Relaxed surfaces of Pd5BiSe (P4/mmm)

Miller indices refer to the conventional cell with roughly a = 4.2 Å, c = 7.1 Å. A slab's termination, or an adsorbate's site, needn't be the most stable one. Unless it was free, the lattice is the bulk crystal's, which may come from another functional.

A (001) slab (4 Bi, 20 Pd and 4 Se atoms), relaxed in r2SCAN:
28
Lattice="5.8948 0 0 0 5.8948 0 0 0 28.5276" pbc="T T F"
Se 0 0 7.52
Pd 1.509 1.509 8.784
Pd 4.386 1.509 8.784
Pd 1.509 4.386 8.784
Pd 4.386 4.386 8.784
Bi 2.947 0 10.672
Bi 0 2.947 10.672
Pd 0 0 10.842
Pd 2.947 2.947 10.764
Pd 1.474 1.474 12.777
Pd 4.421 1.474 12.777
Pd 1.474 4.421 12.777
Pd 4.421 4.421 12.777
Se 2.947 2.947 14.23
Se 0 0 14.298
Pd 1.474 1.474 15.75
Pd 4.421 1.474 15.75
Pd 1.474 4.421 15.75
Pd 4.421 4.421 15.75
Pd 2.947 2.947 17.686
Pd 0 0 17.764
Bi 2.947 0 17.855
Bi 0 2.947 17.855
Pd 1.438 1.438 19.743
Pd 4.456 1.438 19.743
Pd 1.438 4.456 19.743
Pd 4.456 4.456 19.743
Se 2.947 2.947 21.007

A (001) slab with O added as an adsorbate (8 Bi, 1 O, 40 Pd and 8 Se atoms), relaxed in r2SCAN with the first 30 atoms held:
57
Lattice="5.8948 5.8948 0 -5.8948 5.8948 0 0 0 28.5276" pbc="T T F"
Se 0 0 6.27
Se 0 5.895 6.27
Pd -1.509 1.509 7.534
Pd 1.509 1.509 7.534
Pd -4.386 4.386 7.534
Pd -1.509 4.386 7.534
Pd 1.509 4.386 7.534
Pd 4.386 4.386 7.534
Pd -1.509 7.404 7.534
Pd 1.509 7.404 7.534
Bi 0 2.947 9.422
Bi -2.947 5.895 9.422
Bi 2.947 5.895 9.422
Bi 0 8.842 9.422
Pd -2.947 2.947 9.514
Pd 2.947 2.947 9.514
Pd 0 0 9.592
Pd 0 5.895 9.592
Pd -1.474 1.474 11.527
Pd 1.474 1.474 11.527
Pd -4.421 4.421 11.527
Pd -1.474 4.421 11.527
Pd 1.474 4.421 11.527
Pd 4.421 4.421 11.527
Pd -1.474 7.369 11.527
Pd 1.474 7.369 11.527
Se 0 0 13.048
Se -2.947 2.947 12.98
Se 2.947 2.947 12.98
Se 0 5.895 13.048
Pd -1.487 1.487 14.511
Pd 1.487 1.487 14.511
Pd -4.408 4.408 14.511
Pd -1.476 4.419 14.491
Pd 1.476 4.419 14.491
Pd 4.408 4.408 14.511
Pd -1.476 7.371 14.491
Pd 1.476 7.371 14.491
Pd 0 0 16.45
Pd -2.947 2.947 16.511
Pd 2.947 2.947 16.511
Pd 0 5.895 16.504
Bi 0 2.974 16.573
Bi -2.921 5.895 16.573
Bi 2.921 5.895 16.573
Bi 0 8.816 16.573
Pd -1.448 1.448 18.546
Pd 1.448 1.448 18.546
Pd -4.447 4.447 18.546
Pd 4.447 4.447 18.546
Pd -1.423 4.472 18.506
Pd 1.423 4.472 18.506
Pd -1.423 7.317 18.506
Pd 1.423 7.317 18.506
O 0 0 19.212
Se -2.947 2.947 19.737
Se 2.947 2.947 19.737

A (001) slab with O added as an adsorbate (8 Bi, 1 O, 40 Pd and 8 Se atoms), relaxed in r2SCAN with the first 30 atoms held:
57
Lattice="5.8948 5.8948 0 -5.8948 5.8948 0 0 0 28.5276" pbc="T T F"
Se 0 0 6.27
Se 0 5.895 6.27
Pd -1.509 1.509 7.534
Pd 1.509 1.509 7.534
Pd -4.386 4.386 7.534
Pd -1.509 4.386 7.534
Pd 1.509 4.386 7.534
Pd 4.386 4.386 7.534
Pd -1.509 7.404 7.534
Pd 1.509 7.404 7.534
Bi 0 2.947 9.422
Bi -2.947 5.895 9.422
Bi 2.947 5.895 9.422
Bi 0 8.842 9.422
Pd -2.947 2.947 9.514
Pd 2.947 2.947 9.514
Pd 0 0 9.592
Pd 0 5.895 9.592
Pd -1.474 1.474 11.527
Pd 1.474 1.474 11.527
Pd -4.421 4.421 11.527
Pd -1.474 4.421 11.527
Pd 1.474 4.421 11.527
Pd 4.421 4.421 11.527
Pd -1.474 7.369 11.527
Pd 1.474 7.369 11.527
Se 0 0 13.048
Se -2.947 2.947 12.98
Se 2.947 2.947 12.98
Se 0 5.895 13.048
Pd -1.469 1.469 14.499
Pd 1.47 1.47 14.509
Pd -4.426 4.426 14.499
Pd -1.469 4.426 14.499
Pd 1.47 4.424 14.509
Pd 4.424 4.424 14.509
Pd -1.47 7.365 14.509
Pd 1.469 7.364 14.499
Pd -2.947 2.947 16.427
Pd 2.947 2.947 16.424
Pd 0 0 16.534
Pd 0 5.895 16.534
Bi -0.016 2.947 16.604
Bi -2.947 5.879 16.604
Bi 2.947 5.911 16.604
Bi 0.016 8.842 16.604
Pd -1.444 1.444 18.519
Pd 1.425 1.425 18.514
Pd -4.451 4.451 18.519
Pd -1.444 4.451 18.519
Pd 1.425 4.47 18.514
Pd 4.47 4.47 18.514
Pd -1.425 7.32 18.514
Pd 1.444 7.339 18.519
Se 2.947 2.947 19.712
Se -2.947 2.947 19.784
O 2.947 2.947 21.356
